Relaxed structures: Zr3FeN

In Zr3FeN, one Fe atom in 6 was replaced by Al, Co or Ga. All runs used one cell of 30 atoms, in which the atoms and the lattice relaxed.

Zr3FeN (Cmcm), relaxed in PBEsol:
{"group": "Cmcm", "cell": {"a": 3.243, "b": 11.109, "c": 8.653}, "sites": [["Fe", "4c", 0, 0.254, 0.75], ["N", "4a", 0, 0, 0], ["Zr", "4c", 0, 0.0661, 0.25], ["Zr", "8f", 0, 0.3659, 0.0631]]}

Al substituting for Fe in Zr3FeN (Cmcm), 1 in 6, relaxed in PBEsol:
{"group": "Amm2", "cell": {"a": 8.692, "b": 9.776, "c": 11.171}, "sites": [["Al", "2a", 0, 0, 0.0757], ["Fe", "2b", 0.5, 0, 0.5873], ["Fe", "4d", 0, 0.1681, 0.5781], ["Fe", "4e", 0.5, 0.1658, 0.0866], ["N", "4c", 0.2502, 0, 0.333], ["N", "8f", 0.2514, 0.1665, 0.8333], ["Zr", "2a", 0, 0, 0.3999], ["Zr", "2b", 0.5, 0, 0.2675], ["Zr", "4c", 0.1862, 0, 0.6992], ["Zr", "4c", 0.3121, 0, 0.9674], ["Zr", "4d", 0, 0.1759, 0.8897], ["Zr", "4e", 0.5, 0.1644, 0.7694], ["Zr", "8f", 0.1963, 0.1711, 0.2034], ["Zr", "8f", 0.3128, 0.1664, 0.4689]]}

Al substituting for Fe in Zr3FeN (Cmcm), 1 in 6, relaxed in r2SCAN:
{"group": "Amm2", "cell": {"a": 8.774, "b": 9.85, "c": 11.306}, "sites": [["Al", "2a", 0, 0, 0.0752], ["Fe", "2b", 0.5, 0, 0.5876], ["Fe", "4d", 0, 0.1677, 0.5779], ["Fe", "4e", 0.5, 0.166, 0.0869], ["N", "4c", 0.2501, 0, 0.3328], ["N", "8f", 0.2509, 0.1668, 0.833], ["Zr", "2a", 0, 0, 0.4003], ["Zr", "2b", 0.5, 0, 0.2669], ["Zr", "4c", 0.185, 0, 0.6998], ["Zr", "4c", 0.3136, 0, 0.9675], ["Zr", "4d", 0, 0.1759, 0.8905], ["Zr", "4e", 0.5, 0.1643, 0.7694], ["Zr", "8f", 0.1949, 0.1714, 0.2037], ["Zr", "8f", 0.3142, 0.1664, 0.4684]]}

Co substituting for Fe in Zr3FeN (Cmcm), 1 in 6, spin-polarized, relaxed in PBEsol:
{"group": "Amm2", "cell": {"a": 8.659, "b": 9.738, "c": 11.093}, "sites": [["Co", "2a", 0, 0, 0.0813], ["Fe", "2b", 0.5, 0, 0.5866], ["Fe", "4d", 0, 0.167, 0.5788], ["Fe", "4e", 0.5, 0.1663, 0.0872], ["N", "4c", 0.2499, 0, 0.3329], ["N", "8f", 0.2497, 0.1666, 0.8332], ["Zr", "2a", 0, 0, 0.3997], ["Zr", "2b", 0.5, 0, 0.2674], ["Zr", "4c", 0.1867, 0, 0.6993], ["Zr", "4c", 0.3148, 0, 0.967], ["Zr", "4d", 0, 0.1664, 0.8999], ["Zr", "4e", 0.5, 0.1663, 0.767], ["Zr", "8f", 0.187, 0.167, 0.1995], ["Zr", "8f", 0.3132, 0.1669, 0.4675]]}

Co substituting for Fe in Zr3FeN (Cmcm), 1 in 6, spin-polarized, relaxed in r2SCAN (doubtful):
{"group": "Amm2", "cell": {"a": 8.739, "b": 9.923, "c": 11.257}, "sites": [["Co", "2a", 0, 0, 0.0807], ["Fe", "2b", 0.5, 0, 0.5885], ["Fe", "4d", 0, 0.1683, 0.5776], ["Fe", "4e", 0.5, 0.1665, 0.0892], ["N", "4c", 0.2496, 0, 0.3332], ["N", "8f", 0.2496, 0.1666, 0.8331], ["Zr", "2a", 0, 0, 0.397], ["Zr", "2b", 0.5, 0, 0.2707], ["Zr", "4c", 0.1888, 0, 0.7001], ["Zr", "4c", 0.3135, 0, 0.9657], ["Zr", "4d", 0, 0.1648, 0.897], ["Zr", "4e", 0.5, 0.1666, 0.7697], ["Zr", "8f", 0.1887, 0.166, 0.2001], ["Zr", "8f", 0.3111, 0.1671, 0.4663]]}

Ga substituting for Fe in Zr3FeN (Cmcm), 1 in 6, relaxed in PBEsol:
{"group": "Amm2", "cell": {"a": 8.679, "b": 9.788, "c": 11.144}, "sites": [["Fe", "2b", 0.5, 0, 0.5869], ["Fe", "4d", 0, 0.1661, 0.5782], ["Fe", "4e", 0.5, 0.1656, 0.0862], ["Ga", "2a", 0, 0, 0.0761], ["N", "4c", 0.2495, 0, 0.3321], ["N", "8f", 0.2507, 0.1669, 0.8335], ["Zr", "2a", 0, 0, 0.4006], ["Zr", "2b", 0.5, 0, 0.2666], ["Zr", "4c", 0.1865, 0, 0.6996], ["Zr", "4c", 0.312, 0, 0.9677], ["Zr", "4d", 0, 0.1752, 0.8916], ["Zr", "4e", 0.5, 0.1642, 0.7694], ["Zr", "8f", 0.1946, 0.1711, 0.2029], ["Zr", "8f", 0.313, 0.1663, 0.4687]]}

Ga substituting for Fe in Zr3FeN (Cmcm), 1 in 6, relaxed in r2SCAN:
{"group": "Amm2", "cell": {"a": 8.76, "b": 9.862, "c": 11.282}, "sites": [["Fe", "2b", 0.5, 0, 0.5872], ["Fe", "4d", 0, 0.166, 0.578], ["Fe", "4e", 0.5, 0.1659, 0.0865], ["Ga", "2a", 0, 0, 0.0757], ["N", "4c", 0.2494, 0, 0.3318], ["N", "8f", 0.25, 0.1671, 0.8332], ["Zr", "2a", 0, 0, 0.401], ["Zr", "2b", 0.5, 0, 0.2662], ["Zr", "4c", 0.1852, 0, 0.7], ["Zr", "4c", 0.3138, 0, 0.9677], ["Zr", "4d", 0, 0.175, 0.8921], ["Zr", "4e", 0.5, 0.164, 0.7695], ["Zr", "8f", 0.1934, 0.1714, 0.2032], ["Zr", "8f", 0.3144, 0.1662, 0.4683]]}
